Relaxed structures from a DFT study of interstitial O near the interface of amorphous SiO2 on amorphous InGaZnO4 (model 2)

They can include metastable forms and reference structures, such as a clean host or a free molecule. Learned potentials proposed many of the starting structures, and made any amorphous part.

A periodic cell (Ga40In40O301Si70Zn40), relaxed in HSE06:
491
Lattice="11 11 0 -11 11 0 0 0 26.7144" pbc="T T T"
In -2.691 5.634 0.035
In -2.593 16.78 0.049
O 1.395 17.963 0.01
In 0.006 20.013 0.008
In 0.012 9.02 0.084
O 3.505 9.074 0.129
O -4.088 12.379 0.146
O -7.507 9.055 0.157
Zn 9.017 12.033 0.245
Zn -2.062 12.055 0.2
O 6.988 12.319 0.152
O -3.8 3.842 0.527
Zn -0.405 14.38 0.532
O -3.771 14.899 0.48
Zn -0.337 3.46 0.624
O -4.248 6.876 0.739
O 6.726 6.867 0.705
O -4.146 9.449 0.942
O 6.926 9.402 0.998
O 9.798 10.44 1.016
O -1.242 10.525 1.001
Zn -5.14 11.094 1.046
Ga 2.555 10.544 1.109
Zn 5.961 11.035 1.08
O -1.2 18.587 1.054
Zn 2.688 7.587 1.246
Ga -8.514 10.512 1.15
O -1.188 7.845 1.371
Zn 2.754 18.635 1.369
Zn 0.12 17.213 1.565
O -1.534 2.334 1.746
Zn 2.288 2.588 1.736
O 3.993 6.273 1.709
O -1.565 13.326 1.72
Zn 2.269 13.633 1.667
O 4.042 17.265 1.727
O 1.469 9.197 1.824
O -6.818 10.984 1.838
O 4.248 11.003 1.826
O 1.374 20.137 1.799
O 0.858 15.131 1.88
O 0.927 4.085 2.024
O -1.967 5.302 2.041
O -1.927 16.238 2.015
O 1.631 11.894 2.121
O -9.408 11.865 2.154
Zn -0.241 6.478 2.287
In 8.766 9.041 2.337
In -2.452 9.219 2.297
Zn -0.444 11.755 2.414
Zn -0.454 0.747 2.47
In -3.137 14.426 2.52
In -3.103 3.409 2.593
In -5.203 6.679 2.606
In 5.77 6.652 2.565
O 1.523 6.842 2.939
O 1.473 17.723 2.906
O 3.379 14.35 3.011
O -7.524 14.356 2.976
In 2.893 5.294 3.22
In 2.948 16.324 3.27
O 7.528 7.598 3.43
O -4.407 13.033 3.369
O 6.574 13.007 3.364
O -3.495 7.644 3.479
Ga -6.517 10.216 3.527
Ga 4.543 10.275 3.52
O 8.945 10.802 3.509
Ga 1.62 8.606 3.642
O -2.092 10.824 3.555
O -4.226 16.059 3.604
O -4.232 5.075 3.654
O -7.614 8.748 3.704
O 3.516 8.773 3.746
Ga -2.439 16.965 3.674
Ga 1.285 19.496 3.659
Ga -2.477 5.965 3.797
O -4.691 10.21 3.757
O 6.336 10.19 3.821
In 0.127 14.707 3.779
In 0.107 3.656 3.872
Zn -6.21 13.412 4.004
Zn 4.77 13.419 3.999
O -0.694 19.171 3.956
Zn 1.903 11.875 4.243
O 0.155 12.725 4.175
O 0.163 1.684 4.258
Zn -9.086 11.838 4.271
O -1.853 4.048 4.369
O 4.477 6.295 4.415
O -0.886 6.661 4.384
Ga 7.391 11.65 4.362
Ga -3.67 11.683 4.426
O -1.755 15.228 4.408
O 4.475 17.324 4.436
O -7.144 11.652 4.511
O 3.84 11.654 4.521
O -0.945 17.852 4.486
O 0.911 10.053 4.605
O -10.016 10.1 4.663
O 1.575 4.681 5.096
Zn -4.139 8.719 5.111
Zn 6.897 8.681 5.119
Zn 10.096 11.096 5.144
Zn -0.911 11.187 5.121
O 1.52 15.701 5.125
Ga -5.226 16.166 5.3
Ga 5.746 16.172 5.337
Ga -7.359 7.785 5.411
Ga 3.712 7.743 5.458
O 1.771 7.82 5.541
O 4.532 14.721 5.529
O 1.704 18.782 5.549
O 8.6 12.339 5.618
O -2.384 12.419 5.613
O -6.415 14.691 5.575
O -6.017 9.056 5.922
O 5.015 9.038 5.985
In 0.251 6.378 6.112
O 6.633 6.758 6.132
O -2.731 9.602 6.12
O 8.292 9.582 6.133
Ga 2.765 14.662 6.142
Ga 2.798 3.658 6.151
O -4.381 6.745 6.161
O -4.831 11.985 6.243
In 0.299 17.341 6.245
O 6.141 12.001 6.302
O -8.621 12.85 6.317
O 2.322 12.867 6.268
In -1.999 3.241 6.378
O -3.968 4.236 6.421
In -1.949 14.304 6.392
O -3.923 15.258 6.39
Ga 1.079 9.534 6.454
In -6.714 11.12 6.528
In 4.306 11.086 6.537
Ga 1.087 20.528 6.479
O -0.02 11.034 6.896
O 3.934 6.72 7.035
O 10.975 11.007 6.954
O 3.88 17.764 7.016
O -1.464 5.326 7.073
O -1.434 16.37 7.083
Ga -3.271 5.812 7.331
O -8.306 9.902 7.282
O 2.673 9.93 7.276
Zn -3.13 11.42 7.269
Zn 7.833 11.381 7.265
Zn -4.822 13.724 7.257
Zn 6.178 13.697 7.319
Ga -3.253 16.838 7.308
Ga 0.88 1.527 7.41
O -0.138 3.048 7.353
O -0.142 8.374 7.437
Ga 0.874 12.539 7.412
O -0.133 14.071 7.438
Zn -5.502 7.787 7.456
Zn 5.537 7.766 7.498
O -0.117 19.353 7.491
Ga -1.969 8.861 7.579
Ga -1.94 19.863 7.598
O 2.819 4.161 7.904
O 2.84 15.155 7.898
O -2.938 13.303 8.12
O 8.066 13.285 8.13
O 1.034 6.125 8.162
O 1.065 17.099 8.268
Ga 2.943 5.995 8.372
O -2.777 7.407 8.35
Ga 2.974 16.991 8.383
O -2.787 18.42 8.352
Zn -0.094 4.554 8.578
O -6.596 11.644 8.601
O 4.384 11.644 8.617
O -2.635 10.143 8.787
O 8.365 10.137 8.802
Zn 0.015 15.499 8.754
Zn -7.68 13.542 8.881
Zn 3.325 13.529 8.877
O -5.581 8.769 9.035
O -5.589 14.098 8.99
O 5.407 14.089 9.038
O -3.821 16.283 9.047
O -3.815 5.271 9.075
O 5.407 8.761 9.067
O -9.367 12.504 9.092
O 1.634 12.489 9.085
Ga 0.635 7.848 9.221
In -7.454 9.732 9.184
In 3.529 9.723 9.179
Ga 0.648 18.852 9.276
O 2.542 7.758 9.543
O 2.559 18.779 9.584
Ga -2.4 2.714 9.815
O 4.158 5.791 9.811
Ga -2.303 6.207 9.826
Ga -2.405 13.715 9.808
O 4.175 16.799 9.814
Ga -2.317 17.21 9.823
Ga -5.356 15.683 9.903
Ga 5.651 15.681 9.931
O 0.484 9.6 10.04
Zn -1.189 10.588 10.032
Zn 9.814 10.598 10.042
O -1.507 4.408 10.126
O 0.477 20.594 10.084
O -1.049 1.53 10.204
O -0.694 7.107 10.239
O -1.056 12.525 10.197
O -1.537 15.409 10.159
In -3.977 8.984 10.283
In 7.029 8.997 10.287
O -0.706 18.1 10.255
In -5.701 12.382 10.393
In 5.265 12.37 10.428
Ga 0.678 12.991 10.54
Ga 0.681 2.007 10.55
O 1.048 3.796 10.925
O -7.278 13.666 10.852
O 3.674 13.655 10.859
O 1.015 14.814 10.853
Ga 3.672 7.082 11.146
O -7.537 10.574 11.07
O 3.46 10.567 11.068
O -3.653 13.17 11.095
O 7.354 13.175 11.107
O -3.149 7.156 11.179
Ga 3.67 18.098 11.152
O -3.158 18.164 11.179
O -4.914 10.66 11.281
O 6.082 10.66 11.296
O -2.298 9.751 11.527
O 8.703 9.756 11.537
Ga 2.749 3.897 11.7
In 1.545 10.107 11.747
Ga 2.716 14.917 11.676
O -5.068 15.771 11.731
In -9.446 10.12 11.77
O 5.919 15.768 11.757
Zn -0.424 4.679 11.922
O -5.727 7.882 11.878
O 5.258 7.874 11.898
Zn -0.454 15.683 11.938
O 0.912 1.107 12.125
O 0.915 12.105 12.116
In -1.37 7.962 12.249
O 2.978 16.683 12.24
O 2.992 5.673 12.258
O 2.666 8.256 12.274
In -1.374 18.966 12.256
O 2.688 19.27 12.312
In -3.387 11.413 12.431
In 7.613 11.419 12.436
In -6.624 9.654 12.749
Zn -4.091 14.406 12.669
Zn 6.918 14.405 12.683
O -0.256 6.319 12.838
In -4.337 6.442 12.772
In 4.362 9.644 12.756
O -0.252 17.325 12.845
In -4.341 17.442 12.77
Zn 1.437 7.038 13.177
Zn 1.428 18.071 13.202
O 0.279 9.068 13.298
O 0.289 20.061 13.322
O 2.571 14.438 13.447
O 2.63 3.412 13.472
O -4.802 12.837 13.489
O 6.181 12.838 13.485
O -0.659 3.452 13.624
O -2.924 4.725 13.568
O -0.677 14.452 13.616
O -2.935 15.725 13.567
O -2.86 7.582 13.834
O -8.583 10.498 13.817
O 2.423 10.471 13.8
O -2.864 18.582 13.839
In 0.966 2.115 13.904
O 8.927 11.65 13.893
O -2.053 11.674 13.869
In 0.942 13.112 13.897
O -5.422 10.482 14.169
O 5.561 10.484 14.175
In 3.466 5.092 14.283
In 3.449 16.095 14.268
O -5.735 6.222 14.418
O 5.275 6.222 14.428
Si 1.117 9.847 14.482
Si 1.119 20.859 14.503
Si -1.825 4.076 14.593
Si -1.838 15.078 14.594
Si -5.385 11.989 14.749
Si 5.598 11.992 14.747
O -10.858 11.061 15.021
O 0.152 11.061 14.999
O 2.157 6.502 15.074
O 2.164 17.514 15.084
Si 9.506 10.937 15.179
Si -1.486 10.951 15.157
O -6.826 12.555 15.233
O 4.15 12.556 15.218
O -2.68 2.991 15.446
Si -2.841 8.085 15.369
O 9.004 9.431 15.394
O -2.014 9.455 15.364
Si -2.853 19.079 15.377
O -2.688 14.002 15.459
O -6.975 8.234 15.633
O 4.009 8.231 15.623
O 1.653 2.451 15.749
Si -5.708 7.231 15.719
Si 5.287 7.243 15.72
O 1.633 13.459 15.736
O -1.139 4.985 15.77
O -4.404 8.139 15.815
O 6.58 8.166 15.807
O 1.418 8.905 15.752
O -1.138 15.988 15.762
O 1.437 19.919 15.771
Si 2.504 7.76 16.049
O -4.4 12.117 16.041
O 6.578 12.14 16.042
Si -7.821 13.418 16.142
Si 3.158 13.416 16.133
Si 2.519 18.77 16.061
O 3.873 3.998 16.171
O 3.859 14.992 16.159
O -2.157 7.19 16.505
O 9.153 11.736 16.527
O -1.82 11.75 16.509
Si -3.02 12.821 16.502
Si 7.97 12.826 16.498
O -2.216 18.155 16.517
O -5.914 6.214 16.961
O 5.083 6.233 16.969
Si -1.603 5.805 17.089
Si -1.594 16.796 17.091
Si 4.672 4.745 17.43
Si 4.648 15.736 17.427
O 2.528 7.483 17.623
O 2.549 18.492 17.634
O 3.173 12.941 17.663
O -7.793 12.953 17.675
O -5.036 14.903 17.795
O 5.921 14.883 17.83
O -2.752 5.031 17.919
O -3.049 13.364 18.019
O 7.949 13.391 18.008
O -2.685 15.993 17.97
O -0.417 17.189 18.129
O -0.448 6.155 18.165
O -10.202 11.779 18.399
O 0.76 11.764 18.406
Si -3.61 3.807 18.51
Si -3.593 14.787 18.521
O 3.702 4.801 18.69
O 3.655 15.81 18.668
Si -8.934 12.759 18.793
Si 2.029 12.751 18.779
Si 2.576 7.894 19.184
Si 2.594 18.894 19.198
O -1.088 20.773 19.217
O 1.446 3.167 19.282
O -1.116 9.753 19.253
O 1.41 14.162 19.26
O -7.989 9.43 19.444
O 2.983 9.434 19.421
Si 10.893 11.047 19.541
Si -0.132 11.031 19.559
Si -0.137 6.525 19.717
Si -0.13 17.538 19.692
O 1.14 7.501 19.781
O 1.154 18.503 19.788
O 3.662 7.036 19.996
O -8.061 12.052 19.962
O 2.908 12.055 19.951
O 3.67 18.024 20.01
O -3.661 3.844 20.115
O -3.696 14.805 20.122
Si 3.822 5.451 20.175
Si 3.798 16.433 20.163
O -1.043 1.132 20.316
O -1.069 12.114 20.337
O -1.295 7.411 20.441
O -1.293 18.427 20.4
O 0.139 5.123 20.499
Si -8.412 10.579 20.513
Si 2.573 10.578 20.5
O 0.116 16.128 20.468
Si -1.694 8.973 20.599
O -10.009 10.503 20.612
O 0.977 10.495 20.622
Si 1.251 14.979 20.646
Si -1.683 19.991 20.553
Si 1.283 3.981 20.67
O 5.267 5.266 20.8
O 5.238 16.206 20.779
O 7.726 9.053 20.901
O 2.665 4.748 21.043
O -3.283 9.029 20.965
O 2.635 15.737 21.028
Si -4.516 15.403 21.383
Si 6.5 15.422 21.372
Si 9.408 11.588 21.748
O 1.01 2.867 21.805
O -1.165 9.97 21.822
O 9.84 9.98 21.784
O 7.786 11.533 21.829
Si -1.604 11.575 21.776
O 0.975 13.867 21.783
O 3.232 10.434 21.934
O -3.222 11.514 21.883
O -7.778 10.427 21.96
O -3.623 5.458 22.21
Si -3.733 9.987 22.227
Si 7.274 10.004 22.167
O -5.167 14.208 22.248
O -3.59 16.374 22.239
O -5.32 9.838 22.337
O 5.689 9.825 22.277
O 5.92 14.215 22.268
O -0.959 1.509 22.905
O -0.972 12.514 22.921
Si 4.436 10.549 22.978
Si -6.588 10.555 23.018
Si 0.458 2.252 23.184
Si 0.452 13.248 23.17
O 4.919 12.041 23.337
O -2.227 18.404 23.308
O -1.369 4.988 23.407
O -2.184 7.39 23.366
O -6.144 12.057 23.385
O -1.286 16.048 23.389
Si -2.735 5.866 23.493
Si -2.695 16.859 23.489
Si -5.72 13.586 23.61
Si 5.348 13.559 23.604
O -3.116 9.722 23.711
O 7.893 9.754 23.652
O -9.636 12.197 24.033
O 1.366 12.182 23.999
O 0.448 3.455 24.243
O -7.071 14.319 24.181
O 3.984 14.272 24.172
O 0.468 14.448 24.235
O 0.948 5.978 24.318
O 3.904 9.859 24.323
O 1.042 16.954 24.348
Si -2.129 19.651 24.335
Si -2.105 8.642 24.389
O -7.113 9.845 24.358
Si -0.226 4.878 24.515
Si -0.166 15.889 24.508
O -4.565 13.769 24.74
O 3.244 7.322 24.836
O 6.481 13.721 24.759
O -0.67 20.099 24.79
O -3.485 5.603 24.868
O -0.669 9.132 24.857
O -3.388 16.595 24.888
O 3.265 18.298 24.891
Si 2.074 6.355 25.418
Si -6.983 8.642 25.413
Si 4.01 8.654 25.381
O -5.398 8.349 25.516
O 5.593 8.373 25.52
Si 2.158 17.275 25.471
Si 1.178 12.217 25.624
Si 1.19 1.248 25.659
Si 3.449 3.492 25.712
O 8.143 8.197 25.729
Si 3.496 14.409 25.699
O -2.814 8.155 25.79
O 2.773 4.938 25.922
O 2.875 15.871 25.94
O -0.804 4.877 26.049
O -0.732 15.903 26.049
O -0.262 12.745 26.133
O -0.237 1.78 26.196
O 2.341 13.326 26.221
O 2.347 2.357 26.253
O -9.467 10.793 26.264
O 1.532 10.783 26.258
Si -4.66 13.849 26.358
Si 6.368 13.76 26.377
O 1.325 7.127 26.62
Si -4.213 8.236 26.573
Si 6.781 8.254 26.576
O 4.758 13.998 26.663
O -6.26 14.133 26.659

A periodic cell (Ga40In40O301Si70Zn40, charge -1, net moment 1 μB), relaxed in HSE06:
491
Lattice="11 11 0 -11 11 0 0 0 26.7144" pbc="T T T"
In -2.748 5.727 0.105
In -0.029 9.017 0.105
O 3.53 9.048 0.1
O -7.479 9.113 0.09
O -4.081 12.445 0.051
In -2.609 16.709 0.098
O 1.665 17.835 0.107
Zn -2.106 12.111 0.234
Zn 8.976 12.162 0.234
O 6.961 12.36 0.155
O -3.809 3.888 0.543
Zn -0.394 14.308 0.535
O -3.726 14.938 0.527
O -0.912 18.316 0.544
Zn -0.331 3.541 0.654
O 6.812 6.937 0.755
O -4.355 6.952 0.798
Zn -5.196 11.156 0.808
O -4.188 9.533 0.888
O 6.705 9.491 0.894
O -1.306 10.546 0.966
O 9.605 10.509 1.026
Zn 5.757 11.152 0.969
Ga -8.471 10.526 1.061
Ga 2.537 10.494 1.086
Zn 2.716 7.572 1.255
O -1.269 7.867 1.38
Zn 0.372 17.025 1.388
Zn 2.976 18.699 1.417
Zn 2.307 13.608 1.631
O 1.381 20.119 1.647
O -1.554 2.424 1.743
O 3.96 6.183 1.696
O -6.815 11.17 1.709
Zn 2.313 2.538 1.796
O 1.42 9.171 1.788
O -1.582 13.38 1.754
O 3.956 17.064 1.783
O 4.157 11.035 1.864
O 0.872 15.093 1.868
O 1.558 11.887 2.017
O 0.964 4.021 2.056
O -1.997 5.359 2.088
O -9.453 11.806 2.093
O -1.914 16.448 2.157
In -2.518 9.289 2.3
Zn -0.311 6.57 2.373
Zn -0.487 11.756 2.412
Zn -0.512 0.843 2.469
In 8.206 9.551 2.451
In -3.117 3.498 2.643
In 5.721 6.619 2.571
In -5.4 6.909 2.697
In -3.012 14.615 2.789
O -1.11 19.239 2.823
O 1.477 6.796 2.962
O -6.838 8.529 2.992
O -7.581 14.28 3.13
O 3.216 14.308 3.125
O 1.215 17.698 3.068
In 2.877 5.267 3.25
Ga -6.325 10.229 3.319
Ga 0.691 19.48 3.28
O 7.316 7.773 3.414
O 3.571 8.656 3.424
O -4.312 13.072 3.416
In 2.843 16.333 3.352
O -3.515 7.724 3.477
O 6.539 13.173 3.467
O -4.468 15.969 3.522
Ga -2.072 17.759 3.459
Ga 1.716 8.542 3.617
Ga 4.58 10.164 3.595
O -1.962 10.84 3.566
O 8.901 11.129 3.556
O -4.266 5.188 3.683
O -4.541 10.274 3.745
O 6.422 10.347 3.668
Ga -2.553 6.073 3.816
In 0.205 14.592 3.8
In 0.121 3.624 3.906
Zn 1.955 11.722 4.023
Zn -6.109 13.426 3.992
Zn 4.695 13.431 3.988
Zn -9.086 11.661 4.129
O 0.291 12.623 4.241
O 0.251 1.634 4.271
O -1.827 4.028 4.401
O -0.937 6.685 4.45
O -7.175 11.468 4.404
Ga -3.561 11.72 4.423
O 4.368 6.235 4.511
O 3.827 11.631 4.473
Ga 7.285 11.829 4.521
O -1.657 14.884 4.461
O 0.852 20.855 4.514
O 1.019 9.957 4.598
O 4.362 17.261 4.552
O 1.58 4.643 5.133
Zn -4.167 8.742 5.099
Zn -0.815 11.157 5.157
Zn 10.058 11.177 5.169
O 1.556 15.637 5.183
O -1.522 17.7 5.211
Zn 6.776 8.681 5.251
Ga -5.177 16.145 5.252
Ga 5.755 16.154 5.346
Ga -7.357 7.634 5.629
Ga 3.806 7.67 5.62
O 1.876 7.753 5.591
O 4.878 9.204 5.628
O 4.569 14.678 5.594
O -2.338 12.279 5.719
O 8.604 12.386 5.749
O -6.311 14.632 5.66
O 1.791 18.701 5.657
O -6.081 8.992 5.845
O 6.582 6.785 6.029
Ga 2.862 3.612 6.121
In 0.261 6.354 6.134
O 8.277 9.629 6.083
O -4.356 6.738 6.158
O -2.786 9.552 6.167
O -4.865 12.016 6.245
Ga 2.815 14.621 6.218
O 6.137 11.992 6.255
O -8.512 12.795 6.334
O -3.745 15.343 6.307
In 0.335 17.266 6.26
In -1.971 3.272 6.439
O -3.952 4.234 6.442
Ga 1.124 20.423 6.394
Ga 1.164 9.443 6.45
In -6.745 11.145 6.47
In 4.214 11.179 6.53
O 2.538 12.804 6.521
In -1.855 14.17 6.461
Ga -2.755 17.014 6.536
O -10.918 10.97 6.832
O 0.076 10.933 6.9
O -1.444 5.303 7.136
O 4.052 6.768 7.235
O -8.295 9.883 7.235
Zn -4.799 13.842 7.204
O -1.226 16.139 7.247
O 4.014 17.702 7.192
Ga -3.266 5.801 7.349
O 2.719 9.883 7.321
Zn -3.232 11.367 7.296
Zn 7.821 11.379 7.327
Zn 6.168 13.704 7.325
Ga 0.944 1.486 7.376
O -0.093 3.005 7.379
O -0.127 8.318 7.435
Zn -5.384 7.816 7.472
Ga 0.977 12.396 7.496
O -0.089 19.355 7.475
Ga -1.912 19.85 7.508
Ga -1.953 8.841 7.591
O -0.06 13.886 7.556
O 2.836 4.123 7.873
Zn 5.893 7.038 7.957
O 2.826 15.145 7.966
O -2.687 18.266 8.016
O -2.983 13.278 8.133
O 1.054 6.1 8.19
O 8.03 13.278 8.18
O 1.104 17.104 8.322
Ga 2.932 5.934 8.399
O -2.768 7.386 8.366
Ga 2.982 16.964 8.475
Zn -0.046 4.507 8.627
O -6.605 11.626 8.589
O 4.484 11.579 8.634
Zn 0.028 15.454 8.749
O -2.642 10.115 8.806
O 8.399 10.062 8.777
Zn -7.664 13.498 8.848
Zn 3.308 13.483 8.893
O 5.551 8.667 8.957
O -5.553 8.816 9.023
O -5.556 14.084 8.99
O -3.827 5.264 9.096
In 3.698 9.612 9.146
O -9.358 12.448 9.083
O 5.387 14.079 9.053
O -4.217 16.613 9.065
Ga 0.638 7.834 9.242
In -7.459 9.725 9.155
O 1.678 12.356 9.198
Ga 0.623 18.816 9.262
O 2.541 7.772 9.604
Ga -2.469 17.187 9.614
O 2.564 18.799 9.637
Ga -2.407 2.705 9.849
Ga -2.298 6.184 9.837
Ga -2.45 13.687 9.815
O 3.954 5.644 9.945
O 4.157 16.766 9.91
Zn 9.814 10.579 10.04
Ga -5.464 15.64 9.972
Ga 5.646 15.664 9.959
O 0.413 9.557 10.08
Zn -1.223 10.585 10.057
O -1.708 15.423 10.132
O -0.822 18.085 10.134
O 0.441 20.533 10.135
O -1.049 1.509 10.186
O -1.511 4.386 10.151
O -1.094 12.518 10.242
O -0.676 7.054 10.257
In -3.992 8.973 10.324
In 7.011 9.04 10.314
In -5.702 12.363 10.37
Ga 0.685 1.989 10.525
In 5.244 12.372 10.454
Ga 0.648 12.975 10.55
O -7.274 13.671 10.824
O 0.955 14.814 10.821
O 1.046 3.79 10.887
O 3.651 13.664 10.88
O 3.494 10.49 11.041
O -7.542 10.562 11.055
O -3.687 13.154 11.118
O 7.353 13.174 11.141
O -3.188 18.18 11.086
O -3.136 7.145 11.188
Ga 3.576 7.075 11.193
Ga 3.66 18.117 11.192
O -4.933 10.657 11.321
O 6.077 10.67 11.322
O 8.693 9.775 11.541
O -2.327 9.747 11.554
Ga 2.758 3.923 11.659
In 1.562 10.108 11.703
Ga 2.667 14.937 11.661
In -9.438 10.105 11.773
O -5.157 15.739 11.803
O 5.932 15.761 11.785
Zn -0.411 4.681 11.926
O -5.708 7.89 11.874
O 5.199 7.861 11.88
Zn -0.561 15.698 11.867
O 0.904 1.096 12.103
O 0.908 12.094 12.124
In -1.387 18.939 12.128
In -1.358 7.966 12.243
O 2.892 5.684 12.319
O 2.623 8.258 12.348
O 2.924 16.699 12.256
O -8.281 8.287 12.38
In -3.388 11.419 12.452
In 7.609 11.427 12.457
In -6.602 9.68 12.741
Zn -4.114 14.399 12.695
Zn 6.932 14.407 12.715
In -4.356 17.45 12.701
In -4.326 6.441 12.78
In 4.332 9.628 12.792
O -0.253 17.336 12.757
O -0.283 6.311 12.874
Zn 1.407 7.019 13.244
Zn 1.397 18.096 13.222
O 0.252 9.097 13.287
O 0.298 20.049 13.332
O 2.675 3.38 13.432
O 2.548 14.446 13.436
O -4.786 12.825 13.529
O 6.167 12.845 13.499
O -2.932 15.726 13.547
O -0.625 3.448 13.633
O -2.901 4.721 13.589
O -0.687 14.453 13.588
O -2.861 7.598 13.837
O 2.419 10.496 13.787
O -8.602 10.551 13.822
O -2.869 18.581 13.767
In 1.012 2.098 13.88
O -2.042 11.685 13.882
O 8.922 11.691 13.903
In 0.929 13.117 13.89
O -5.421 10.471 14.206
O 5.556 10.487 14.187
In 3.473 5.07 14.276
In 3.426 16.104 14.259
O -5.743 6.221 14.416
O 5.279 6.213 14.4
Si 1.114 9.856 14.459
Si 1.116 20.873 14.501
Si -1.792 4.071 14.601
Si -1.839 15.076 14.573
Si -5.373 11.977 14.782
Si 5.588 11.995 14.756
O -10.87 11.066 15.026
O 0.159 11.06 15.019
O 2.173 6.472 15.123
O 2.151 17.524 15.1
Si 9.497 10.945 15.173
Si -1.479 10.962 15.171
O 4.135 12.551 15.221
O 8.987 9.438 15.338
O -6.814 12.547 15.256
Si -2.847 19.073 15.305
Si -2.839 8.094 15.372
O -2.033 9.476 15.387
O -2.649 2.991 15.461
O -2.696 14.014 15.456
O -6.969 8.237 15.633
O 4.022 8.233 15.585
O 1.673 2.474 15.733
Si -5.709 7.228 15.717
Si 5.298 7.238 15.681
O 1.429 8.894 15.714
O 1.622 13.476 15.732
O -1.12 15.978 15.74
O -1.11 4.984 15.78
O -4.4 8.125 15.83
O 6.594 8.156 15.759
O 1.451 19.944 15.776
Si 2.524 7.767 16.043
O -4.39 12.119 16.077
O 6.567 12.163 16.052
Si -7.806 13.432 16.142
Si 3.146 13.423 16.126
Si 2.523 18.787 16.063
O 3.9 4.003 16.169
O 3.859 14.993 16.151
O -2.188 18.161 16.445
O -2.134 7.199 16.495
O 9.131 11.713 16.539
O -1.805 11.775 16.52
Si -3.01 12.841 16.512
Si 7.97 12.828 16.505
O 5.099 6.247 16.947
O -5.919 6.213 16.961
Si -1.591 5.813 17.084
Si -1.577 16.813 17.052
Si 4.686 4.767 17.427
Si 4.641 15.736 17.423
O 2.569 7.553 17.628
O 2.562 18.522 17.64
O 3.164 12.949 17.657
O -7.784 12.991 17.68
O -5.028 14.931 17.825
O 5.914 14.892 17.85
O -2.756 5.045 17.899
O -2.676 16.032 17.944
O -3.03 13.403 18.026
O 7.948 13.403 18.014
O -0.405 17.217 18.096
O -0.451 6.168 18.177
O -10.187 11.806 18.38
O 0.758 11.769 18.411
Si -3.606 3.825 18.508
Si -3.571 14.829 18.524
O 3.707 4.845 18.68
O 3.635 15.814 18.655
Si -8.929 12.792 18.787
Si 2.02 12.769 18.772
Si 2.589 7.94 19.194
O 1.389 14.178 19.239
Si 2.611 18.904 19.206
O -1.059 20.786 19.18
O 1.447 3.193 19.287
O -1.11 9.769 19.27
O -7.971 9.437 19.475
O 3.005 9.473 19.462
Si 10.909 11.068 19.514
Si -0.13 11.048 19.572
Si -0.126 6.559 19.719
Si -0.125 17.55 19.663
O 1.139 7.552 19.759
O 1.171 18.497 19.788
O -8.054 12.078 19.948
O 3.652 7.065 20.016
O 2.901 12.097 19.955
O 3.689 18.022 20.007
O -3.634 3.888 20.114
O -3.65 14.872 20.13
Si 3.84 5.481 20.171
Si 3.783 16.427 20.153
O -1.038 1.151 20.277
O -1.069 12.132 20.345
O 0.088 16.135 20.44
O -1.284 18.444 20.369
O 0.173 5.168 20.51
O -1.284 7.432 20.458
Si -8.403 10.611 20.511
Si 2.578 10.626 20.525
Si -1.67 20.008 20.509
Si -1.688 8.993 20.617
O -10.001 10.53 20.597
O 0.982 10.525 20.641
Si 1.225 14.99 20.627
Si 1.301 4.013 20.674
O 5.297 5.317 20.777
O 7.735 9.06 20.826
O 5.206 16.148 20.78
O 2.699 4.753 21.043
O -3.276 9.047 20.98
O 2.601 15.759 21.013
Si 6.493 15.41 21.374
Si -4.488 15.465 21.385
O 9.831 10 21.746
O 7.769 11.541 21.738
Si 9.392 11.606 21.7
O 0.998 2.91 21.811
O -1.161 9.994 21.838
Si -1.601 11.599 21.788
O 0.954 13.879 21.765
O -3.218 11.535 21.894
O -7.769 10.513 21.961
O 3.233 10.527 21.966
Si 7.254 10.012 22.077
O 5.669 9.787 22.152
Si -3.727 10.009 22.238
O 5.966 14.155 22.238
O -5.157 14.269 22.237
O -3.702 5.467 22.255
O -5.319 9.881 22.319
O -3.577 16.431 22.268
O -0.99 1.53 22.864
O -0.98 12.548 22.928
Si 4.485 10.523 22.959
Si -6.565 10.627 23.005
Si 0.415 2.287 23.172
Si 0.452 13.273 23.166
O -2.211 18.468 23.335
O -1.452 4.991 23.434
O -2.25 7.396 23.382
O 5.096 11.954 23.372
O -6.082 12.113 23.396
O -1.281 16.102 23.438
Si -2.811 5.878 23.537
Si -2.683 16.925 23.521
O 7.838 9.795 23.578
Si 5.427 13.504 23.59
Si -5.697 13.659 23.613
O -3.129 9.739 23.729
O -9.668 12.244 24.02
O 1.365 12.197 23.978
O 4.012 14.132 24.112
O 0.368 3.472 24.248
O -7.072 14.35 24.177
O 0.495 14.485 24.215
O 0.873 5.989 24.328
O 3.97 9.812 24.295
O -7.106 9.91 24.332
Si -2.168 19.749 24.325
Si -2.139 8.64 24.414
O 1.035 17.001 24.427
Si -0.304 4.895 24.538
Si -0.151 15.909 24.544
O -4.552 13.914 24.735
O 3.165 7.32 24.783
O 6.531 13.774 24.754
O 3.285 18.336 24.817
O -0.72 20.261 24.764
O -3.541 5.637 24.924
O -0.693 9.103 24.868
O -3.383 16.695 24.92
Si 3.999 8.597 25.348
Si -6.973 8.677 25.348
Si 2.015 6.361 25.414
O 5.557 8.191 25.471
O -5.392 8.379 25.462
Si 2.26 17.258 25.459
Si 1.178 1.309 25.646
Si 1.18 12.192 25.605
Si 3.525 14.345 25.629
Si 3.452 3.523 25.712
O 8.117 8.375 25.741
O -2.845 8.149 25.818
O 2.992 15.836 25.774
O 2.729 4.947 25.901
O -0.869 4.91 26.073
O -0.258 12.724 26.107
O -0.724 15.852 26.082
O -0.237 1.827 26.222
O -9.507 10.828 26.221
O 1.547 10.752 26.207
O 2.349 13.311 26.194
O -8.629 13.362 26.244
Si 6.384 13.814 26.373
Si -4.634 13.948 26.364
Si 6.737 8.262 26.543
O 1.31 7.128 26.636
Si -4.259 8.27 26.581
O 4.764 13.969 26.633
O -6.245 14.21 26.659
In -0.087 20.256 26.707
